Relaxed structures: Cmcm YGe3(010) on Fm-3m Pd(100)

1 cell of YGe3(010) on 2 of Pd(100), with [100] along [001]; the film is strained by +0.3% and −2.5% in the plane and +0.9% along its normal. The learned potential PET-MAD placed the film on the substrate, for up to three pairs of terminations. DFT then relaxed up to 6 Å on each side of the interface, with the rest of the substrate held and the rest of the film rigid, and the same atoms of each slab alone.

The interface (12 Ge, 12 Pd and 4 Y atoms), relaxed in r2SCAN+rVV10:
28
Lattice="2.7557 2.7557 0 -2.7557 2.7557 0 0 0 44.8" pbc="T T F"
Pd -1.376 1.379 7.245
Pd -1.376 4.134 7.245
Pd -2.755 2.756 9.165
Pd 0.001 2.756 9.165
Pd -1.377 1.379 11.097
Pd 1.379 1.379 11.097
Pd -2.753 2.757 13.025
Pd 0.002 2.757 13.04
Pd -1.375 1.379 15.003
Pd -1.375 4.135 15.001
Pd -2.752 2.757 17.026
Pd 0.004 2.757 16.969
Ge -1.373 1.379 18.672
Ge -1.373 4.135 18.68
Y 0.006 2.757 21.009
Ge -2.749 2.757 22.035
Ge -1.371 1.379 23.611
Y -1.372 4.135 24.615
Ge 0.002 0.006 26.878
Ge 0.006 2.756 26.906
Ge -2.747 2.751 29.35
Ge 0.006 2.756 29.378
Y -1.371 1.378 31.64
Ge -1.371 4.133 32.645
Ge 0.009 2.755 34.227
Y -2.747 2.755 35.18
Ge -1.36 4.126 37.639
Ge -1.361 1.384 37.651

The strained slab of Cmcm YGe3(010) alone (12 Ge and 4 Y atoms), relaxed in r2SCAN+rVV10:
16
Lattice="2.7557 2.7557 0 -2.7557 2.7557 0 0 0 33.6" pbc="T T F"
Ge -1.28 1.308 7.293
Ge 1.389 1.41 7.277
Y 0.01 2.764 9.746
Ge -2.744 2.762 10.7
Ge -1.365 1.381 12.282
Y -1.365 4.137 13.287
Ge 0.008 0.009 15.55
Ge 0.012 2.758 15.577
Ge -2.74 2.753 18.022
Ge 0.012 2.758 18.049
Y -1.365 1.38 20.312
Ge -1.365 4.135 21.316
Ge 0.015 2.757 22.899
Y -2.74 2.757 23.852
Ge -1.355 1.386 26.323
Ge -1.354 4.128 26.311

The interface (12 Ge, 12 Pd and 4 Y atoms), relaxed in r2SCAN+rVV10:
28
Lattice="2.7557 2.7557 0 -2.7557 2.7557 0 0 0 43.2" pbc="T T F"
Pd -1.376 1.379 6.672
Pd -1.376 4.134 6.672
Pd -2.755 2.756 8.591
Pd 0.001 2.756 8.591
Pd -1.377 1.379 10.523
Pd 1.379 1.379 10.523
Pd -2.754 2.757 12.462
Pd 0.002 2.757 12.464
Pd -1.376 1.378 14.427
Pd -1.376 4.134 14.425
Pd -2.752 2.754 16.438
Pd 0.001 2.757 16.44
Ge -1.372 1.374 18.021
Ge 1.378 1.38 18.023
Ge 1.377 1.385 20.451
Ge 1.345 4.166 20.453
Y 0.003 2.752 22.686
Ge 0.003 5.507 23.69
Ge -1.375 1.375 25.273
Y -1.375 4.131 26.277
Ge -0.002 0.003 28.54
Ge 0.003 2.752 28.567
Ge 0.002 2.752 31.039
Ge 0.005 5.503 31.012
Y -1.372 1.373 33.283
Ge -1.371 4.129 34.274
Ge 0.007 2.752 35.965
Y -2.749 2.753 36.564

The strained slab of Cmcm YGe3(010) alone (12 Ge and 4 Y atoms), relaxed in r2SCAN+rVV10:
16
Lattice="2.7557 2.7557 0 -2.7557 2.7557 0 0 0 32" pbc="T T F"
Ge -1.362 4.086 6.683
Ge 1.398 4.077 6.676
Ge -1.362 4.082 9.192
Ge 1.394 4.084 9.194
Y 0.014 2.707 11.458
Ge 0.014 5.463 12.463
Ge 1.391 4.087 14.045
Y -1.365 4.087 15.049
Ge 0.013 2.707 17.339
Ge 0.009 5.47 17.312
Ge 0.013 2.708 19.811
Ge 0.016 5.458 19.784
Y 1.394 4.084 22.055
Ge -1.361 4.085 23.046
Ge 0.018 2.707 24.737
Y 0.017 5.465 25.336

The interface (12 Ge, 12 Pd and 4 Y atoms), relaxed in r2SCAN+rVV10:
28
Lattice="2.7557 2.7557 0 -2.7557 2.7557 0 0 0 44.8" pbc="T T F"
Pd -1.376 1.379 7.005
Pd -1.376 4.134 7.005
Pd -2.755 2.756 8.925
Pd 0.001 2.756 8.925
Pd -1.377 1.379 10.857
Pd 1.379 1.379 10.857
Pd 0.001 0.002 12.781
Pd 0.001 2.758 12.784
Pd -1.376 1.381 14.746
Pd 1.379 1.381 14.72
Pd 0.002 0.003 16.737
Pd 0.001 2.759 16.713
Y 1.378 1.388 18.812
Ge -1.378 1.389 19.855
Ge 0 0.011 21.457
Y 0 2.767 22.461
Ge -1.383 1.395 24.715
Ge 1.377 1.389 24.742
Ge -1.376 1.384 27.187
Ge 1.376 1.389 27.214
Y 0 0.011 29.477
Ge 0 2.767 30.481
Ge 1.377 1.39 32.063
Y -1.379 1.39 33.068
Ge -0.009 2.772 35.348
Ge 0.005 0.016 35.373
Ge 0.015 2.757 37.848
Ge -2.745 2.757 37.865

The strained slab of Cmcm YGe3(010) alone (12 Ge and 4 Y atoms), relaxed in r2SCAN+rVV10:
16
Lattice="2.7557 2.7557 0 -2.7557 2.7557 0 0 0 32" pbc="T T F"
Y 1.376 1.396 6.645
Ge -1.379 1.396 7.293
Ge -0.001 0.018 8.967
Y -0.001 2.774 9.94
Ge -1.385 1.4 12.185
Ge 1.375 1.394 12.213
Ge -1.378 1.389 14.657
Ge 1.375 1.394 14.685
Y -0.002 0.016 16.947
Ge -0.002 2.771 17.952
Ge 1.375 1.395 19.534
Y -1.381 1.395 20.539
Ge 0.003 0.021 22.843
Ge -0.011 2.777 22.819
Ge -2.747 2.762 25.336
Ge 0.013 2.762 25.319
